Relaxed structures from a DFT study of an adlayer of CN on Al-terminated Al3Ti(110)

They can include metastable forms and reference structures, such as a clean host or a free molecule. Learned potentials proposed many of the starting structures, and made any amorphous part.

A slab (Al66CNTi18), relaxed in rev-vdW-DF2 with the first 48 atoms held:
86
Lattice="10.842 0 0 -2.7105 12.9145 0 0 0 25" pbc="T T F"
Al 1.355 2.152 6
Al 4.066 2.152 6
Al 6.776 2.152 6
Al 9.487 2.152 6
Al -1.355 6.457 6
Al 1.355 6.457 6
Al 4.066 6.457 6
Al 6.776 6.457 6
Al -1.355 10.762 6
Al 1.355 10.762 6
Al 4.066 10.762 6
Al 6.776 10.762 6
Al 0 0 7.355
Ti 2.711 0 7.355
Al 5.421 0 7.355
Ti 8.132 0 7.355
Ti 0 4.305 7.355
Al 2.71 4.305 7.355
Ti 5.421 4.305 7.355
Al 8.132 4.305 7.355
Al 0 8.61 7.355
Ti 2.711 8.61 7.355
Al 5.421 8.61 7.355
Ti 8.131 8.61 7.355
Al 1.355 2.152 8.71
Al 4.066 2.152 8.71
Al 6.776 2.152 8.71
Al 9.487 2.152 8.71
Al -1.355 6.457 8.71
Al 1.355 6.457 8.71
Al 4.066 6.457 8.71
Al 6.776 6.457 8.71
Al -1.355 10.762 8.71
Al 1.355 10.762 8.71
Al 4.066 10.762 8.71
Al 6.776 10.762 8.71
Ti 0 0 10.066
Al 2.711 0 10.066
Ti 5.421 0 10.066
Al 8.132 0 10.066
Al 0 4.305 10.066
Ti 2.71 4.305 10.066
Al 5.421 4.305 10.066
Ti 8.132 4.305 10.066
Ti 0 8.61 10.066
Al 2.711 8.61 10.066
Ti 5.421 8.61 10.066
Al 8.131 8.61 10.066
Al 1.352 2.147 11.401
Al 4.077 2.138 11.431
Al 6.766 2.138 11.43
Al 9.49 2.148 11.398
Al -1.356 6.465 11.407
Al 1.357 6.465 11.405
Al 4.075 6.481 11.431
Al 6.766 6.48 11.432
Al -1.356 10.766 11.415
Al 1.357 10.772 11.409
Al 4.067 10.763 11.407
Al 6.776 10.757 11.411
Ti 0 4.305 12.726
Ti 5.421 4.308 12.681
Ti 2.715 0.044 12.816
Ti 8.125 0.034 12.811
Al 2.642 4.323 12.792
Al 8.199 4.326 12.792
Ti 2.713 8.598 12.812
Ti 8.13 8.59 12.815
Al 10.839 0.004 12.991
Al 0.003 8.63 13.004
Al 5.422 0.128 13.076
Al 5.419 8.496 13.086
Al 4.066 10.778 14.047
Al 1.333 2.196 14.059
Al 9.505 2.193 14.053
Al -1.335 6.422 14.066
Al 1.336 6.425 14.061
Al -1.358 10.772 14.071
Al 1.369 10.797 14.056
Al 6.761 10.753 14.058
Al 4.023 2.284 14.207
Al 6.816 2.285 14.203
Al 4.013 6.304 14.157
Al 6.828 6.304 14.16
C 5.419 3.688 14.689
N 5.42 5.081 14.741

A slab (Al66CNTi18), relaxed in rev-vdW-DF2 with the first 48 atoms held:
86
Lattice="10.842 0 0 -2.7105 12.9145 0 0 0 25" pbc="T T F"
Al 1.355 2.152 6
Al 4.066 2.152 6
Al 6.776 2.152 6
Al 9.487 2.152 6
Al -1.355 6.457 6
Al 1.355 6.457 6
Al 4.066 6.457 6
Al 6.776 6.457 6
Al -1.355 10.762 6
Al 1.355 10.762 6
Al 4.066 10.762 6
Al 6.776 10.762 6
Al 0 0 7.355
Ti 2.711 0 7.355
Al 5.421 0 7.355
Ti 8.132 0 7.355
Ti 0 4.305 7.355
Al 2.71 4.305 7.355
Ti 5.421 4.305 7.355
Al 8.132 4.305 7.355
Al 0 8.61 7.355
Ti 2.711 8.61 7.355
Al 5.421 8.61 7.355
Ti 8.131 8.61 7.355
Al 1.355 2.152 8.71
Al 4.066 2.152 8.71
Al 6.776 2.152 8.71
Al 9.487 2.152 8.71
Al -1.355 6.457 8.71
Al 1.355 6.457 8.71
Al 4.066 6.457 8.71
Al 6.776 6.457 8.71
Al -1.355 10.762 8.71
Al 1.355 10.762 8.71
Al 4.066 10.762 8.71
Al 6.776 10.762 8.71
Ti 0 0 10.066
Al 2.711 0 10.066
Ti 5.421 0 10.066
Al 8.132 0 10.066
Al 0 4.305 10.066
Ti 2.71 4.305 10.066
Al 5.421 4.305 10.066
Ti 8.132 4.305 10.066
Ti 0 8.61 10.066
Al 2.711 8.61 10.066
Ti 5.421 8.61 10.066
Al 8.131 8.61 10.066
Al 1.35 2.155 11.409
Al 4.07 2.155 11.411
Al -1.354 6.462 11.407
Al 1.356 6.462 11.405
Al 4.065 6.462 11.402
Al 6.774 6.462 11.406
Al 4.063 10.742 11.393
Al 6.778 10.742 11.392
Al -1.359 10.763 11.413
Al 1.359 10.763 11.412
Al 6.784 2.154 11.45
Al 9.479 2.153 11.451
Ti 0.008 4.321 12.768
Ti 5.413 4.321 12.771
Ti 2.706 8.605 12.783
Ti 8.134 8.597 12.791
Ti 0 12.902 12.779
Ti 5.421 12.866 12.792
Al 8.132 4.347 12.871
Al -2.7 12.909 12.943
Al 2.699 12.906 12.941
Al 2.71 4.306 12.961
Al 0 8.604 12.972
Al 5.42 8.596 12.965
Al 4.047 10.736 14.034
Al 6.794 10.738 14.034
Al 1.396 2.131 14.063
Al 4.026 2.129 14.063
Al -1.351 6.455 14.067
Al 1.355 6.452 14.056
Al 4.062 6.451 14.055
Al 6.774 6.454 14.068
Al -1.353 10.749 14.068
Al 1.351 10.748 14.068
Al 6.633 2.376 14.178
Al 9.631 2.379 14.18
C 8.133 0.884 14.548
N 8.132 1.842 15.399

A slab (Al66C4N4Ti18), relaxed in rev-vdW-DF2 with the first 48 atoms held:
92
Lattice="10.842 0 0 -2.7105 12.9145 0 0 0 25" pbc="T T F"
Al 1.355 2.152 6
Al 4.066 2.152 6
Al 6.776 2.152 6
Al 9.487 2.152 6
Al -1.355 6.457 6
Al 1.355 6.457 6
Al 4.066 6.457 6
Al 6.776 6.457 6
Al -1.355 10.762 6
Al 1.355 10.762 6
Al 4.066 10.762 6
Al 6.776 10.762 6
Al 0 0 7.355
Ti 2.711 0 7.355
Al 5.421 0 7.355
Ti 8.132 0 7.355
Ti 0 4.305 7.355
Al 2.71 4.305 7.355
Ti 5.421 4.305 7.355
Al 8.132 4.305 7.355
Al 0 8.61 7.355
Ti 2.711 8.61 7.355
Al 5.421 8.61 7.355
Ti 8.131 8.61 7.355
Al 1.355 2.152 8.71
Al 4.066 2.152 8.71
Al 6.776 2.152 8.71
Al 9.487 2.152 8.71
Al -1.355 6.457 8.71
Al 1.355 6.457 8.71
Al 4.066 6.457 8.71
Al 6.776 6.457 8.71
Al -1.355 10.762 8.71
Al 1.355 10.762 8.71
Al 4.066 10.762 8.71
Al 6.776 10.762 8.71
Ti 0 0 10.066
Al 2.711 0 10.066
Ti 5.421 0 10.066
Al 8.132 0 10.066
Al 0 4.305 10.066
Ti 2.71 4.305 10.066
Al 5.421 4.305 10.066
Ti 8.132 4.305 10.066
Ti 0 8.61 10.066
Al 2.711 8.61 10.066
Ti 5.421 8.61 10.066
Al 8.131 8.61 10.066
Al -1.352 6.491 11.414
Al 1.344 6.489 11.42
Al 4.059 6.477 11.376
Al 6.765 6.476 11.389
Al -1.34 10.688 11.384
Al 1.353 10.681 11.381
Al 4.082 10.702 11.399
Al 6.783 10.712 11.404
Al 4.066 2.14 11.481
Al 9.48 2.177 11.533
Al 1.321 2.148 11.612
Al 6.784 2.189 11.565
Al 8.098 4.337 12.732
Ti 5.376 4.371 12.723
Ti -0.01 4.441 12.805
Al 2.719 4.376 12.818
Ti 2.719 8.591 12.793
Ti 8.134 8.584 12.797
Al 2.692 12.645 12.76
Al -2.64 12.686 12.77
Ti 0.031 12.786 12.755
Al 5.433 8.55 12.949
Al -0.002 8.572 12.92
Ti 5.441 12.877 12.909
Al 4.095 6.45 14.026
C 9.529 0.785 14.136
Al 6.74 6.389 14.051
Al 4.084 10.631 14.092
Al -1.35 10.697 14.062
Al 1.375 10.695 14.065
Al 6.786 10.652 14.095
C 6.759 0.767 14.173
Al 4.324 2.298 14.183
Al 1.482 6.609 14.185
Al 9.373 6.563 14.164
C 2.635 0.991 14.362
Al 1.019 2.611 14.502
Al 6.702 3.329 14.774
C 0.047 5.428 14.773
N 5.939 1.386 14.899
N 10.261 1.517 14.862
Al 9.216 3.186 14.969
N 0.002 4.1 15.088
N 2.669 1.956 15.218

A slab (Al66C4N4Ti18), relaxed in rev-vdW-DF2 with the first 48 atoms held:
92
Lattice="10.842 0 0 -2.7105 12.9145 0 0 0 25" pbc="T T F"
Al 1.355 2.152 6
Al 4.066 2.152 6
Al 6.776 2.152 6
Al 9.487 2.152 6
Al -1.355 6.457 6
Al 1.355 6.457 6
Al 4.066 6.457 6
Al 6.776 6.457 6
Al -1.355 10.762 6
Al 1.355 10.762 6
Al 4.066 10.762 6
Al 6.776 10.762 6
Al 0 0 7.355
Ti 2.711 0 7.355
Al 5.421 0 7.355
Ti 8.132 0 7.355
Ti 0 4.305 7.355
Al 2.71 4.305 7.355
Ti 5.421 4.305 7.355
Al 8.132 4.305 7.355
Al 0 8.61 7.355
Ti 2.711 8.61 7.355
Al 5.421 8.61 7.355
Ti 8.131 8.61 7.355
Al 1.355 2.152 8.71
Al 4.066 2.152 8.71
Al 6.776 2.152 8.71
Al 9.487 2.152 8.71
Al -1.355 6.457 8.71
Al 1.355 6.457 8.71
Al 4.066 6.457 8.71
Al 6.776 6.457 8.71
Al -1.355 10.762 8.71
Al 1.355 10.762 8.71
Al 4.066 10.762 8.71
Al 6.776 10.762 8.71
Ti 0 0 10.066
Al 2.711 0 10.066
Ti 5.421 0 10.066
Al 8.132 0 10.066
Al 0 4.305 10.066
Ti 2.71 4.305 10.066
Al 5.421 4.305 10.066
Ti 8.132 4.305 10.066
Ti 0 8.61 10.066
Al 2.711 8.61 10.066
Ti 5.421 8.61 10.066
Al 8.131 8.61 10.066
Al -1.344 6.487 11.406
Al 1.337 6.488 11.417
Al 4.065 6.486 11.409
Al 6.773 6.48 11.405
Al -1.324 10.72 11.399
Al 1.338 10.712 11.402
Al 4.074 10.691 11.385
Al 6.792 10.703 11.39
Al 1.289 2.132 11.54
Al 4.08 2.111 11.481
Al 6.774 2.154 11.525
Al 9.462 2.152 11.53
Al 2.628 4.28 12.736
Ti 5.356 4.349 12.718
Ti -0.076 4.393 12.748
Ti 2.733 0.021 12.846
Al 8.047 4.278 12.788
Ti 2.721 8.573 12.807
Ti 8.17 8.593 12.789
Al -2.648 12.687 12.771
Al 2.689 12.653 12.751
Ti 5.438 12.795 12.817
Al 5.471 8.536 12.929
Al 0.01 8.585 12.952
C 6.873 0.739 14.112
C 9.426 0.707 14.114
Al 6.83 6.46 14.101
Al 9.458 6.483 14.135
Al 4.086 10.612 14.073
Al 6.805 10.626 14.078
Al 1.357 10.733 14.094
Al -1.326 10.752 14.095
Al 4.153 6.544 14.208
Al 1.49 6.628 14.21
Al 1.046 2.293 14.331
C 3.889 4.57 14.276
Al 4.217 1.774 14.368
N 4.724 3.584 14.731
C 0.191 5.273 14.677
N 6.169 1.426 14.883
N 10.108 1.449 14.869
Al 6.621 3.352 14.93
Al 9.24 3.183 14.96
N 0.122 3.929 14.954

A slab (Al66C4N4Ti18), relaxed in rev-vdW-DF2 with the first 48 atoms held:
92
Lattice="10.842 0 0 -2.7105 12.9145 0 0 0 25" pbc="T T F"
Al 1.355 2.152 6
Al 4.066 2.152 6
Al 6.776 2.152 6
Al 9.487 2.152 6
Al -1.355 6.457 6
Al 1.355 6.457 6
Al 4.066 6.457 6
Al 6.776 6.457 6
Al -1.355 10.762 6
Al 1.355 10.762 6
Al 4.066 10.762 6
Al 6.776 10.762 6
Al 0 0 7.355
Ti 2.711 0 7.355
Al 5.421 0 7.355
Ti 8.132 0 7.355
Ti 0 4.305 7.355
Al 2.71 4.305 7.355
Ti 5.421 4.305 7.355
Al 8.132 4.305 7.355
Al 0 8.61 7.355
Ti 2.711 8.61 7.355
Al 5.421 8.61 7.355
Ti 8.131 8.61 7.355
Al 1.355 2.152 8.71
Al 4.066 2.152 8.71
Al 6.776 2.152 8.71
Al 9.487 2.152 8.71
Al -1.355 6.457 8.71
Al 1.355 6.457 8.71
Al 4.066 6.457 8.71
Al 6.776 6.457 8.71
Al -1.355 10.762 8.71
Al 1.355 10.762 8.71
Al 4.066 10.762 8.71
Al 6.776 10.762 8.71
Ti 0 0 10.066
Al 2.711 0 10.066
Ti 5.421 0 10.066
Al 8.132 0 10.066
Al 0 4.305 10.066
Ti 2.71 4.305 10.066
Al 5.421 4.305 10.066
Ti 8.132 4.305 10.066
Ti 0 8.61 10.066
Al 2.711 8.61 10.066
Ti 5.421 8.61 10.066
Al 8.131 8.61 10.066
Al 1.306 2.08 11.436
Al 4.083 2.073 11.398
Al 6.785 2.123 11.388
Al -1.356 6.465 11.412
Al 6.769 6.452 11.442
Al -1.355 10.789 11.425
Al 1.36 10.781 11.425
Al 4.054 10.788 11.425
Al 6.798 10.803 11.436
Al 9.481 2.148 11.467
Al 1.393 6.47 11.502
Al 4.07 6.478 11.502
Al 2.716 4.084 12.635
Ti -0.013 4.356 12.721
Ti 8.145 8.621 12.681
Al 5.418 8.662 12.721
Ti 5.36 4.247 12.784
Al 0.02 8.539 12.788
Ti 2.7 8.639 12.753
Ti 2.705 0.002 12.866
Al 8.055 4.492 12.941
Ti 5.429 12.909 12.864
Al 2.726 12.86 13.027
Al -0.007 0.041 13.203
Al 6.819 2.185 14.03
Al 4.11 2.133 14.092
C 4.031 4.852 14.118
Al -1.35 10.653 14.12
Al 9.501 2.372 14.217
Al -1.328 6.469 14.228
Al 6.76 10.589 14.155
Al 4.116 10.723 14.184
Al 1.246 10.762 14.168
Al 1.39 2.294 14.253
Al 6.759 6.629 14.269
Al 1.608 6.499 14.394
C 0.103 3.825 14.717
N 0.141 5.233 14.716
C 8.203 7.983 14.701
C 2.611 9.485 14.749
Al 4.289 7.178 14.801
N 8.191 9.361 14.756
N 3.24 5.559 14.85
N 2.664 8.14 14.951

A slab (Al66C4N4Ti18), relaxed in rev-vdW-DF2 with the first 48 atoms held:
92
Lattice="10.842 0 0 -2.7105 12.9145 0 0 0 25" pbc="T T F"
Al 1.355 2.152 6
Al 4.066 2.152 6
Al 6.776 2.152 6
Al 9.487 2.152 6
Al -1.355 6.457 6
Al 1.355 6.457 6
Al 4.066 6.457 6
Al 6.776 6.457 6
Al -1.355 10.762 6
Al 1.355 10.762 6
Al 4.066 10.762 6
Al 6.776 10.762 6
Al 0 0 7.355
Ti 2.711 0 7.355
Al 5.421 0 7.355
Ti 8.132 0 7.355
Ti 0 4.305 7.355
Al 2.71 4.305 7.355
Ti 5.421 4.305 7.355
Al 8.132 4.305 7.355
Al 0 8.61 7.355
Ti 2.711 8.61 7.355
Al 5.421 8.61 7.355
Ti 8.131 8.61 7.355
Al 1.355 2.152 8.71
Al 4.066 2.152 8.71
Al 6.776 2.152 8.71
Al 9.487 2.152 8.71
Al -1.355 6.457 8.71
Al 1.355 6.457 8.71
Al 4.066 6.457 8.71
Al 6.776 6.457 8.71
Al -1.355 10.762 8.71
Al 1.355 10.762 8.71
Al 4.066 10.762 8.71
Al 6.776 10.762 8.71
Ti 0 0 10.066
Al 2.711 0 10.066
Ti 5.421 0 10.066
Al 8.132 0 10.066
Al 0 4.305 10.066
Ti 2.71 4.305 10.066
Al 5.421 4.305 10.066
Ti 8.132 4.305 10.066
Ti 0 8.61 10.066
Al 2.711 8.61 10.066
Ti 5.421 8.61 10.066
Al 8.131 8.61 10.066
Al 4.023 2.119 11.407
Al 1.305 6.514 11.409
Al 4.054 6.491 11.413
Al 6.743 6.472 11.382
Al 9.468 6.49 11.41
Al -1.317 10.723 11.39
Al 1.375 10.726 11.4
Al 4.079 10.702 11.389
Al 6.811 10.726 11.396
Al 6.738 2.14 11.482
Al 9.454 2.189 11.514
Al 1.297 2.153 11.652
Al 2.539 4.442 12.695
Ti 5.295 4.318 12.763
Al 8.006 4.336 12.808
Ti -0.098 4.458 12.81
Ti 2.711 8.572 12.788
Ti 8.143 8.618 12.77
Al -2.647 12.767 12.816
Ti 0.068 12.842 12.822
Ti 5.52 12.793 12.752
Al 0 8.62 12.909
Al 5.451 8.641 12.877
Al 2.812 12.706 12.875
Al 6.759 6.494 14.029
C 9.363 0.821 14.074
Al 4.382 1.791 14.121
Al -1.337 10.74 14.058
Al 1.401 10.694 14.066
Al 4.092 10.668 14.078
Al 6.801 10.676 14.084
Al 6.996 1.873 14.156
Al 1.446 6.601 14.188
Al 9.349 6.622 14.15
Al 4.127 6.68 14.219
C 3.849 4.772 14.37
N 4.218 3.553 14.482
C 2.401 0.911 14.611
Al 0.825 2.611 14.559
N 10.083 1.573 14.818
C -0.024 5.475 14.791
Al 9.047 3.213 15.017
N -0.151 4.147 15.098
N 2.12 1.64 15.557

A slab (Al66C6N6Ti18), relaxed in rev-vdW-DF2 with the first 48 atoms held:
96
Lattice="10.842 0 0 -2.7105 12.9145 0 0 0 25" pbc="T T F"
Al 1.355 2.152 6
Al 4.066 2.152 6
Al 6.776 2.152 6
Al 9.487 2.152 6
Al -1.355 6.457 6
Al 1.355 6.457 6
Al 4.066 6.457 6
Al 6.776 6.457 6
Al -1.355 10.762 6
Al 1.355 10.762 6
Al 4.066 10.762 6
Al 6.776 10.762 6
Al 0 0 7.355
Ti 2.711 0 7.355
Al 5.421 0 7.355
Ti 8.132 0 7.355
Ti 0 4.305 7.355
Al 2.71 4.305 7.355
Ti 5.421 4.305 7.355
Al 8.132 4.305 7.355
Al 0 8.61 7.355
Ti 2.711 8.61 7.355
Al 5.421 8.61 7.355
Ti 8.131 8.61 7.355
Al 1.355 2.152 8.71
Al 4.066 2.152 8.71
Al 6.776 2.152 8.71
Al 9.487 2.152 8.71
Al -1.355 6.457 8.71
Al 1.355 6.457 8.71
Al 4.066 6.457 8.71
Al 6.776 6.457 8.71
Al -1.355 10.762 8.71
Al 1.355 10.762 8.71
Al 4.066 10.762 8.71
Al 6.776 10.762 8.71
Ti 0 0 10.066
Al 2.711 0 10.066
Ti 5.421 0 10.066
Al 8.132 0 10.066
Al 0 4.305 10.066
Ti 2.71 4.305 10.066
Al 5.421 4.305 10.066
Ti 8.132 4.305 10.066
Ti 0 8.61 10.066
Al 2.711 8.61 10.066
Ti 5.421 8.61 10.066
Al 8.131 8.61 10.066
Al 4.051 2.13 11.446
Al -1.361 6.492 11.394
Al 1.331 6.483 11.433
Al 4.041 6.49 11.421
Al 6.761 6.468 11.413
Al -1.318 10.727 11.384
Al 1.359 10.691 11.405
Al 4.098 10.671 11.386
Al 6.819 10.716 11.385
Al 6.75 2.14 11.531
Al 9.459 2.16 11.523
Al 1.298 2.135 11.669
Ti 5.288 4.354 12.699
Ti 2.711 8.566 12.731
Ti 8.158 8.6 12.72
Al 7.991 4.259 12.789
Al 2.548 4.38 12.767
Ti -0.135 4.453 12.839
Al 5.502 8.509 12.814
Al -0.04 8.572 12.796
Al -2.625 12.707 12.81
Ti 5.467 12.792 12.837
Al 2.772 12.466 12.852
Ti 0.121 12.83 12.887
C 9.384 0.818 14.134
C 6.939 0.864 14.051
Al 4.434 1.892 14.093
Al 6.766 6.49 14.133
Al 9.338 6.639 14.147
Al 6.853 10.586 14.07
Al -1.335 10.678 14.072
Al 4.214 10.524 14.19
Al 1.344 10.579 14.226
C 3.829 4.708 14.261
Al 4.176 6.681 14.345
Al 1.343 6.784 14.263
C 2.459 0.988 14.615
Al 0.791 2.619 14.576
N 4.653 3.683 14.713
C -0.012 5.491 14.748
N 6.241 1.581 14.806
C 2.772 9.266 14.788
N 9.961 1.624 14.911
N 2.778 7.893 14.914
Al 6.531 3.561 15.022
Al 9.061 3.358 15.101
N -0.098 4.175 15.127
N 2.148 1.74 15.538

A slab (Al66C8N8Ti18), relaxed in rev-vdW-DF2 with the first 48 atoms held:
100
Lattice="10.842 0 0 -2.7105 12.9145 0 0 0 25" pbc="T T F"
Al 1.355 2.152 6
Al 4.066 2.152 6
Al 6.776 2.152 6
Al 9.487 2.152 6
Al -1.355 6.457 6
Al 1.355 6.457 6
Al 4.066 6.457 6
Al 6.776 6.457 6
Al -1.355 10.762 6
Al 1.355 10.762 6
Al 4.066 10.762 6
Al 6.776 10.762 6
Al 0 0 7.355
Ti 2.711 0 7.355
Al 5.421 0 7.355
Ti 8.132 0 7.355
Ti 0 4.305 7.355
Al 2.71 4.305 7.355
Ti 5.421 4.305 7.355
Al 8.132 4.305 7.355
Al 0 8.61 7.355
Ti 2.711 8.61 7.355
Al 5.421 8.61 7.355
Ti 8.131 8.61 7.355
Al 1.355 2.152 8.71
Al 4.066 2.152 8.71
Al 6.776 2.152 8.71
Al 9.487 2.152 8.71
Al -1.355 6.457 8.71
Al 1.355 6.457 8.71
Al 4.066 6.457 8.71
Al 6.776 6.457 8.71
Al -1.355 10.762 8.71
Al 1.355 10.762 8.71
Al 4.066 10.762 8.71
Al 6.776 10.762 8.71
Ti 0 0 10.066
Al 2.711 0 10.066
Ti 5.421 0 10.066
Al 8.132 0 10.066
Al 0 4.305 10.066
Ti 2.71 4.305 10.066
Al 5.421 4.305 10.066
Ti 8.132 4.305 10.066
Ti 0 8.61 10.066
Al 2.711 8.61 10.066
Ti 5.421 8.61 10.066
Al 8.131 8.61 10.066
Al 1.353 6.456 11.422
Al 4.054 6.487 11.429
Al 6.767 6.486 11.436
Al 9.472 6.466 11.389
Al -1.329 10.697 11.372
Al 1.368 10.678 11.383
Al 4.092 10.705 11.372
Al 6.804 10.716 11.395
Al 4.063 2.114 11.519
Al 6.773 2.164 11.534
Al 9.452 2.186 11.541
Al 1.296 2.118 11.632
Ti 5.297 4.34 12.706
Al 0.036 8.502 12.709
Ti 2.747 8.573 12.717
Ti 8.174 8.579 12.691
Al 2.596 4.366 12.787
Al 8.01 4.402 12.847
Al 5.465 8.659 12.788
Al 2.728 12.531 12.839
Ti 0.048 12.73 12.81
Ti 5.442 12.843 12.808
Ti -0.097 4.461 12.853
Al 8.187 12.579 12.864
C 6.85 0.837 14.036
C 9.434 0.802 14.094
Al -1.259 10.58 14.097
Al -1.377 6.63 14.196
Al 1.413 6.697 14.242
Al 1.329 10.615 14.188
Al 6.815 10.57 14.248
Al 4.281 2.039 14.278
C 3.913 4.825 14.27
Al 6.769 6.696 14.291
Al 4.207 6.788 14.345
Al 4.091 10.638 14.327
C 2.501 0.913 14.413
Al 0.901 2.602 14.539
C 2.638 9.267 14.704
N 8.256 9.391 14.744
N 6.099 1.531 14.786
N 4.751 3.83 14.763
C 0.083 5.433 14.803
C 8.17 8.022 14.767
N 10.088 1.561 14.87
N 2.753 7.908 14.881
Al 9.132 3.265 15.039
Al 6.593 3.459 14.98
N -0.048 4.116 15.138
N 2.486 1.861 15.274
C 5.704 10.803 15.943
N 4.611 10.97 16.372

A slab (Al66C8N8Ti18), relaxed in rev-vdW-DF2 with the first 48 atoms held:
100
Lattice="10.842 0 0 -2.7105 12.9145 0 0 0 25" pbc="T T F"
Al 1.355 2.152 6
Al 4.066 2.152 6
Al 6.776 2.152 6
Al 9.487 2.152 6
Al -1.355 6.457 6
Al 1.355 6.457 6
Al 4.066 6.457 6
Al 6.776 6.457 6
Al -1.355 10.762 6
Al 1.355 10.762 6
Al 4.066 10.762 6
Al 6.776 10.762 6
Al 0 0 7.355
Ti 2.711 0 7.355
Al 5.421 0 7.355
Ti 8.132 0 7.355
Ti 0 4.305 7.355
Al 2.71 4.305 7.355
Ti 5.421 4.305 7.355
Al 8.132 4.305 7.355
Al 0 8.61 7.355
Ti 2.711 8.61 7.355
Al 5.421 8.61 7.355
Ti 8.131 8.61 7.355
Al 1.355 2.152 8.71
Al 4.066 2.152 8.71
Al 6.776 2.152 8.71
Al 9.487 2.152 8.71
Al -1.355 6.457 8.71
Al 1.355 6.457 8.71
Al 4.066 6.457 8.71
Al 6.776 6.457 8.71
Al -1.355 10.762 8.71
Al 1.355 10.762 8.71
Al 4.066 10.762 8.71
Al 6.776 10.762 8.71
Ti 0 0 10.066
Al 2.711 0 10.066
Ti 5.421 0 10.066
Al 8.132 0 10.066
Al 0 4.305 10.066
Ti 2.71 4.305 10.066
Al 5.421 4.305 10.066
Ti 8.132 4.305 10.066
Ti 0 8.61 10.066
Al 2.711 8.61 10.066
Ti 5.421 8.61 10.066
Al 8.131 8.61 10.066
Al 1.341 6.476 11.425
Al 4.064 6.478 11.415
Al 6.764 6.497 11.418
Al 9.477 6.487 11.384
Al -1.346 10.701 11.363
Al 1.355 10.687 11.398
Al 4.081 10.701 11.373
Al 6.783 10.702 11.395
Al 4.058 2.101 11.477
Al 6.777 2.177 11.534
Al 1.286 2.123 11.607
Al 9.447 2.191 11.55
Ti 8.164 8.582 12.698
Ti 0.003 12.788 12.699
Al 2.584 4.269 12.786
Ti 5.317 4.364 12.755
Ti -0.097 4.494 12.828
Al 8.024 4.459 12.843
Al 0.087 8.588 12.816
Ti 2.729 8.577 12.77
Al 5.4 8.639 12.815
Al 2.695 12.689 12.77
Ti 5.473 12.824 12.772
Al 8.17 12.564 12.874
C 9.427 0.861 14.034
C 6.908 0.698 14.1
Al -1.267 10.582 14.078
C 2.426 1.024 14.234
Al 4.136 6.525 14.195
Al 9.446 6.638 14.176
Al 1.516 6.694 14.239
Al 4.027 10.569 14.16
Al 6.773 10.573 14.249
Al 1.377 10.741 14.235
C 3.887 4.508 14.298
Al 6.752 6.65 14.251
Al 0.865 2.66 14.531
N 10.048 1.63 14.825
N 4.721 3.522 14.782
C 0.12 5.495 14.788
C 8.134 8.038 14.759
N 8.214 9.406 14.757
N 6.231 1.412 14.887
Al 6.615 3.324 14.865
Al 4.291 1.661 15.111
Al 9.129 3.343 15.052
N -0.05 4.183 15.134
N 2.358 1.815 15.252
C 5.538 10.628 15.884
C 1.527 11.99 15.877
N 4.402 10.605 16.23
N 4.323 0.145 16.372

A slab (Al66C8N8Ti18), relaxed in rev-vdW-DF2 with the first 48 atoms held:
100
Lattice="10.842 0 0 -2.7105 12.9145 0 0 0 25" pbc="T T F"
Al 1.355 2.152 6
Al 4.066 2.152 6
Al 6.776 2.152 6
Al 9.487 2.152 6
Al -1.355 6.457 6
Al 1.355 6.457 6
Al 4.066 6.457 6
Al 6.776 6.457 6
Al -1.355 10.762 6
Al 1.355 10.762 6
Al 4.066 10.762 6
Al 6.776 10.762 6
Al 0 0 7.355
Ti 2.711 0 7.355
Al 5.421 0 7.355
Ti 8.132 0 7.355
Ti 0 4.305 7.355
Al 2.71 4.305 7.355
Ti 5.421 4.305 7.355
Al 8.132 4.305 7.355
Al 0 8.61 7.355
Ti 2.711 8.61 7.355
Al 5.421 8.61 7.355
Ti 8.131 8.61 7.355
Al 1.355 2.152 8.71
Al 4.066 2.152 8.71
Al 6.776 2.152 8.71
Al 9.487 2.152 8.71
Al -1.355 6.457 8.71
Al 1.355 6.457 8.71
Al 4.066 6.457 8.71
Al 6.776 6.457 8.71
Al -1.355 10.762 8.71
Al 1.355 10.762 8.71
Al 4.066 10.762 8.71
Al 6.776 10.762 8.71
Ti 0 0 10.066
Al 2.711 0 10.066
Ti 5.421 0 10.066
Al 8.132 0 10.066
Al 0 4.305 10.066
Ti 2.71 4.305 10.066
Al 5.421 4.305 10.066
Ti 8.132 4.305 10.066
Ti 0 8.61 10.066
Al 2.711 8.61 10.066
Ti 5.421 8.61 10.066
Al 8.131 8.61 10.066
Al 1.35 6.456 11.42
Al 4.051 6.49 11.429
Al 6.765 6.485 11.433
Al 9.47 6.467 11.391
Al -1.331 10.698 11.374
Al 1.366 10.677 11.384
Al 4.091 10.705 11.368
Al 6.803 10.716 11.397
Al 4.061 2.115 11.517
Al 6.771 2.165 11.534
Al 9.451 2.187 11.541
Al 1.294 2.119 11.632
Ti 5.292 4.344 12.705
Al 0.031 8.504 12.711
Ti 2.743 8.573 12.721
Ti 8.17 8.579 12.689
Al 2.59 4.364 12.785
Al 8.005 4.401 12.847
Al 5.467 8.656 12.784
Al 2.73 12.529 12.844
Ti 0.051 12.732 12.811
Ti 5.44 12.846 12.804
Ti -0.103 4.463 12.856
Al 8.19 12.585 12.862
C 6.847 0.84 14.033
C 9.426 0.807 14.09
Al -1.269 10.576 14.098
Al -1.387 6.64 14.203
Al 1.403 6.688 14.236
Al 1.324 10.619 14.196
Al 4.276 2.037 14.272
C 3.904 4.823 14.269
Al 6.759 6.689 14.285
Al 4.197 6.785 14.343
Al 4.099 10.574 14.264
Al 6.82 10.632 14.29
C 2.495 0.915 14.414
Al 0.89 2.603 14.544
C 2.61 9.255 14.715
N 8.223 9.397 14.735
N 6.096 1.534 14.786
N 4.742 3.827 14.762
C 0.066 5.435 14.808
C 8.147 8.027 14.759
N 10.079 1.562 14.871
N 2.738 7.899 14.885
Al 9.121 3.265 15.043
Al 6.584 3.461 14.98
N -0.061 4.117 15.141
N 2.476 1.862 15.275
C 5.256 10.798 15.916
N 6.321 10.998 16.395
